Relaxed structures: ScAgTe2

Films of ScAgTe2 with (001) faces were cut to different thicknesses. Each has the bulk's composition, and bare surfaces. Indices refer to the conventional cell of the ordered crystal (P-421m). The in-plane lattice was held at the bulk's, and all atoms relaxed.

ScAgTe2 (P-421m), relaxed in HSE06:
{"group": "P-42_1m", "cell": {"a": 6.919, "c": 4.475}, "sites": [["Ag", "2a", 0, 0, 0], ["Sc", "2c", 0, 0.5, 0.8026], ["Te", "4e", 0.1991, 0.3009, 0.2912]]}

The (001) surface of ScAgTe2 (P-421m), 4.6 Å film, relaxed in HSE06:
8
Lattice="6.918 0 0 0 6.918 0 0 0 15.7806" pbc="T T F"
Te 5.189 1.73 6.411
Te 1.73 5.189 6.411
Ag 0 0 7.89
Sc 3.459 0 7.89
Sc 0 3.459 7.89
Ag 3.459 3.459 7.89
Te 1.73 1.73 9.37
Te 5.189 5.189 9.37

The (001) surface of ScAgTe2 (P-421m), 4.6 Å film, relaxed in PBEsol:
8
Lattice="6.6779 0 0 0 6.6779 0 0 0 15.7806" pbc="T T F"
Te 5.008 1.669 6.351
Te 1.669 5.008 6.351
Ag 0 0 7.89
Sc 3.339 0 7.89
Sc 0 3.339 7.89
Ag 3.339 3.339 7.89
Te 1.669 1.669 9.429
Te 5.008 5.008 9.429

The (001) surface of ScAgTe2 (P-421m), 4.6 Å film, relaxed in r2SCAN:
8
Lattice="6.9302 0 0 0 6.9302 0 0 0 15.7806" pbc="T T F"
Te 5.198 1.733 6.414
Te 1.733 5.198 6.414
Ag 0 0 7.89
Sc 3.465 0 7.89
Sc 0 3.465 7.89
Ag 3.465 3.465 7.89
Te 1.733 1.733 9.366
Te 5.198 5.198 9.366

The (001) surface of ScAgTe2 (P-421m), 4.6 Å film, relaxed in r2SCAN+D3(BJ):
8
Lattice="6.8718 0 0 0 6.8718 0 0 0 15.7806" pbc="T T F"
Te 5.154 1.718 6.394
Te 1.718 5.154 6.394
Ag 0 0 7.89
Sc 3.436 0 7.89
Sc 0 3.436 7.89
Ag 3.436 3.436 7.89
Te 1.718 1.718 9.387
Te 5.154 5.154 9.387

The (001) surface of ScAgTe2 (P-421m), 9.1 Å film, relaxed in HSE06:
16
Lattice="6.918 0 0 0 6.918 0 0 0 20.3364" pbc="T T F"
Te 4.998 1.539 6.495
Te 1.92 5.379 6.495
Sc 0 3.459 7.515
Ag 0 0 7.878
Ag 3.459 3.459 7.878
Sc 3.459 0 8.473
Te 1.481 1.978 9.334
Te 5.437 4.94 9.334
Te 4.94 1.481 11.002
Te 1.978 5.437 11.002
Sc 0 3.459 11.863
Ag 0 0 12.458
Ag 3.459 3.459 12.458
Sc 3.459 0 12.822
Te 1.539 1.92 13.841
Te 5.379 4.998 13.841

The (001) surface of ScAgTe2 (P-421m), 9.1 Å film, relaxed in PBEsol:
16
Lattice="6.6779 0 0 0 6.6779 0 0 0 20.3364" pbc="T T F"
Te 4.807 1.468 6.412
Te 1.871 5.21 6.412
Sc 0 3.339 7.47
Ag 0 0 7.871
Ag 3.339 3.339 7.871
Sc 3.339 0 8.435
Te 1.42 1.919 9.365
Te 5.258 4.759 9.365
Te 4.759 1.42 10.971
Te 1.919 5.258 10.971
Sc 0 3.339 11.901
Ag 0 0 12.466
Ag 3.339 3.339 12.466
Sc 3.339 0 12.867
Te 1.468 1.871 13.925
Te 5.21 4.807 13.925

The (001) surface of ScAgTe2 (P-421m), 9.1 Å film, relaxed in r2SCAN:
16
Lattice="6.9302 0 0 0 6.9302 0 0 0 20.3364" pbc="T T F"
Te 5.012 1.547 6.48
Te 1.918 5.383 6.48
Sc 0 3.465 7.506
Ag 0 0 7.87
Ag 3.465 3.465 7.87
Sc 3.465 0 8.433
Te 1.493 1.972 9.311
Te 5.437 4.959 9.311
Te 4.959 1.493 11.026
Te 1.972 5.437 11.026
Sc 0 3.465 11.904
Ag 0 0 12.467
Ag 3.465 3.465 12.467
Sc 3.465 0 12.831
Te 1.547 1.918 13.857
Te 5.383 5.012 13.857

The (001) surface of ScAgTe2 (P-421m), 9.1 Å film, relaxed in r2SCAN+D3(BJ):
16
Lattice="6.8718 0 0 0 6.8718 0 0 0 20.3364" pbc="T T F"
Te 4.962 1.526 6.481
Te 1.91 5.346 6.481
Sc 0 3.436 7.503
Ag 0 0 7.891
Ag 3.436 3.436 7.891
Sc 3.436 0 8.463
Te 1.471 1.965 9.336
Te 5.401 4.907 9.336
Te 4.907 1.471 11
Te 1.965 5.401 11
Sc 0 3.436 11.873
Ag 0 0 12.445
Ag 3.436 3.436 12.445
Sc 3.436 0 12.833
Te 1.526 1.91 13.855
Te 5.346 4.962 13.855

The (001) surface of ScAgTe2 (P-421m), 13.7 Å film, relaxed in HSE06:
24
Lattice="6.918 0 0 0 6.918 0 0 0 24.8921" pbc="T T F"
Te 4.983 1.524 6.559
Te 1.935 5.394 6.559
Sc 0 3.459 7.52
Ag 0 0 7.917
Ag 3.459 3.459 7.917
Sc 3.459 0 8.613
Te 1.46 1.999 9.371
Te 5.458 4.919 9.371
Te 4.841 1.382 11.112
Te 2.077 5.536 11.112
Sc 0 3.459 11.647
Ag 0 0 12.446
Ag 3.459 3.459 12.446
Sc 3.459 0 13.245
Te 1.382 2.077 13.78
Te 5.536 4.841 13.78
Te 4.919 1.46 15.521
Te 1.999 5.458 15.521
Sc 0 3.459 16.279
Ag 0 0 16.975
Ag 3.459 3.459 16.975
Sc 3.459 0 17.372
Te 1.524 1.935 18.334
Te 5.394 4.983 18.334

The (001) surface of ScAgTe2 (P-421m), 13.7 Å film, relaxed in PBEsol:
24
Lattice="6.6779 0 0 0 6.6779 0 0 0 24.8921" pbc="T T F"
Te 4.802 1.464 6.422
Te 1.875 5.214 6.422
Sc 0 3.339 7.464
Ag 0 0 7.867
Ag 3.339 3.339 7.867
Sc 3.339 0 8.477
Te 1.416 1.923 9.365
Te 5.261 4.755 9.365
Te 4.676 1.338 11.044
Te 2.001 5.34 11.044
Sc 0 3.339 11.673
Ag 0 0 12.446
Ag 3.339 3.339 12.446
Sc 3.339 0 13.219
Te 1.338 2.001 13.848
Te 5.34 4.676 13.848
Te 4.755 1.416 15.527
Te 1.923 5.261 15.527
Sc 0 3.339 16.415
Ag 0 0 17.025
Ag 3.339 3.339 17.025
Sc 3.339 0 17.429
Te 1.464 1.875 18.471
Te 5.214 4.802 18.471

The (001) surface of ScAgTe2 (P-421m), 13.7 Å film, relaxed in r2SCAN:
24
Lattice="6.9302 0 0 0 6.9302 0 0 0 24.8921" pbc="T T F"
Te 4.994 1.529 6.546
Te 1.936 5.401 6.546
Sc 0 3.465 7.506
Ag 0 0 7.907
Ag 3.465 3.465 7.907
Sc 3.465 0 8.584
Te 1.467 1.998 9.35
Te 5.463 4.932 9.35
Te 4.856 1.391 11.117
Te 2.074 5.539 11.117
Sc 0 3.465 11.648
Ag 0 0 12.446
Ag 3.465 3.465 12.446
Sc 3.465 0 13.244
Te 1.391 2.074 13.775
Te 5.539 4.856 13.775
Te 4.932 1.467 15.542
Te 1.998 5.463 15.542
Sc 0 3.465 16.308
Ag 0 0 16.985
Ag 3.465 3.465 16.985
Sc 3.465 0 17.386
Te 1.529 1.936 18.346
Te 5.401 4.994 18.346

The (001) surface of ScAgTe2 (P-421m), 13.7 Å film, relaxed in r2SCAN+D3(BJ):
24
Lattice="6.8718 0 0 0 6.8718 0 0 0 24.8921" pbc="T T F"
Te 4.949 1.513 6.552
Te 1.923 5.359 6.552
Sc 0 3.436 7.525
Ag 0 0 7.939
Ag 3.436 3.436 7.939
Sc 3.436 0 8.599
Te 1.454 1.982 9.383
Te 5.418 4.89 9.383
Te 4.815 1.379 11.108
Te 2.057 5.492 11.108
Sc 0 3.436 11.656
Ag 0 0 12.446
Ag 3.436 3.436 12.446
Sc 3.436 0 13.236
Te 1.379 2.057 13.784
Te 5.492 4.815 13.784
Te 4.89 1.454 15.509
Te 1.982 5.418 15.509
Sc 0 3.436 16.293
Ag 0 0 16.953
Ag 3.436 3.436 16.953
Sc 3.436 0 17.367
Te 1.513 1.923 18.341
Te 5.359 4.949 18.341

The (001) surface of ScAgTe2 (P-421m), 18.2 Å film, relaxed in HSE06:
32
Lattice="6.918 0 0 0 6.918 0 0 0 29.4479" pbc="T T F"
Te 4.982 1.523 6.599
Te 1.936 5.395 6.599
Sc 0 3.459 7.557
Ag 0 0 7.956
Ag 3.459 3.459 7.956
Sc 3.459 0 8.661
Te 1.459 2 9.409
Te 5.459 4.918 9.409
Te 4.835 1.376 11.16
Te 2.083 5.542 11.16
Sc 0 3.459 11.666
Ag 0 0 12.47
Ag 3.459 3.459 12.47
Sc 3.459 0 13.339
Te 1.382 2.077 13.801
Te 5.536 4.841 13.801
Te 4.841 1.382 15.647
Te 2.077 5.536 15.647
Sc 0 3.459 16.109
Ag 0 0 16.978
Ag 3.459 3.459 16.978
Sc 3.459 0 17.781
Te 1.376 2.083 18.288
Te 5.542 4.835 18.288
Te 4.918 1.459 20.039
Te 2 5.459 20.039
Sc 0 3.459 20.787
Ag 0 0 21.492
Ag 3.459 3.459 21.492
Sc 3.459 0 21.891
Te 1.523 1.936 22.849
Te 5.395 4.982 22.849

The (001) surface of ScAgTe2 (P-421m), 18.2 Å film, relaxed in PBEsol:
32
Lattice="6.6779 0 0 0 6.6779 0 0 0 29.4479" pbc="T T F"
Te 4.802 1.463 6.419
Te 1.876 5.215 6.419
Sc 0 3.339 7.46
Ag 0 0 7.864
Ag 3.339 3.339 7.864
Sc 3.339 0 8.476
Te 1.416 1.923 9.362
Te 5.262 4.755 9.362
Te 4.675 1.336 11.044
Te 2.003 5.342 11.044
Sc 0 3.339 11.664
Ag 0 0 12.432
Ag 3.339 3.339 12.432
Sc 3.339 0 13.241
Te 1.341 1.998 13.836
Te 5.337 4.68 13.836
Te 4.68 1.341 15.612
Te 1.998 5.337 15.612
Sc 0 3.339 16.207
Ag 0 0 17.015
Ag 3.339 3.339 17.015
Sc 3.339 0 17.784
Te 1.336 2.003 18.404
Te 5.342 4.675 18.404
Te 4.755 1.416 20.086
Te 1.923 5.262 20.086
Sc 0 3.339 20.972
Ag 0 0 21.584
Ag 3.339 3.339 21.584
Sc 3.339 0 21.988
Te 1.463 1.876 23.029
Te 5.215 4.802 23.029

The (001) surface of ScAgTe2 (P-421m), 18.2 Å film, relaxed in r2SCAN:
32
Lattice="6.9302 0 0 0 6.9302 0 0 0 29.4479" pbc="T T F"
Te 4.993 1.528 6.583
Te 1.937 5.402 6.583
Sc 0 3.465 7.54
Ag 0 0 7.943
Ag 3.465 3.465 7.943
Sc 3.465 0 8.628
Te 1.467 1.998 9.385
Te 5.463 4.932 9.385
Te 4.85 1.385 11.16
Te 2.08 5.545 11.16
Sc 0 3.465 11.663
Ag 0 0 12.464
Ag 3.465 3.465 12.464
Sc 3.465 0 13.335
Te 1.389 2.076 13.793
Te 5.541 4.855 13.793
Te 4.855 1.389 15.655
Te 2.076 5.541 15.655
Sc 0 3.465 16.113
Ag 0 0 16.984
Ag 3.465 3.465 16.984
Sc 3.465 0 17.785
Te 1.385 2.08 18.287
Te 5.545 4.85 18.287
Te 4.932 1.467 20.063
Te 1.998 5.463 20.063
Sc 0 3.465 20.82
Ag 0 0 21.505
Ag 3.465 3.465 21.505
Sc 3.465 0 21.908
Te 1.528 1.937 22.865
Te 5.402 4.993 22.865

The (001) surface of ScAgTe2 (P-421m), 18.2 Å film, relaxed in r2SCAN+D3(BJ):
32
Lattice="6.8718 0 0 0 6.8718 0 0 0 29.4479" pbc="T T F"
Te 4.948 1.512 6.604
Te 1.924 5.359 6.604
Sc 0 3.436 7.574
Ag 0 0 7.99
Ag 3.436 3.436 7.99
Sc 3.436 0 8.657
Te 1.454 1.982 9.434
Te 5.418 4.89 9.434
Te 4.811 1.375 11.165
Te 2.061 5.497 11.165
Sc 0 3.436 11.689
Ag 0 0 12.481
Ag 3.436 3.436 12.481
Sc 3.436 0 13.332
Te 1.381 2.055 13.817
Te 5.491 4.816 13.817
Te 4.816 1.381 15.631
Te 2.055 5.491 15.631
Sc 0 3.436 16.116
Ag 0 0 16.967
Ag 3.436 3.436 16.967
Sc 3.436 0 17.759
Te 1.375 2.061 18.283
Te 5.497 4.811 18.283
Te 4.89 1.454 20.014
Te 1.982 5.418 20.014
Sc 0 3.436 20.791
Ag 0 0 21.458
Ag 3.436 3.436 21.458
Sc 3.436 0 21.874
Te 1.512 1.924 22.844
Te 5.359 4.948 22.844
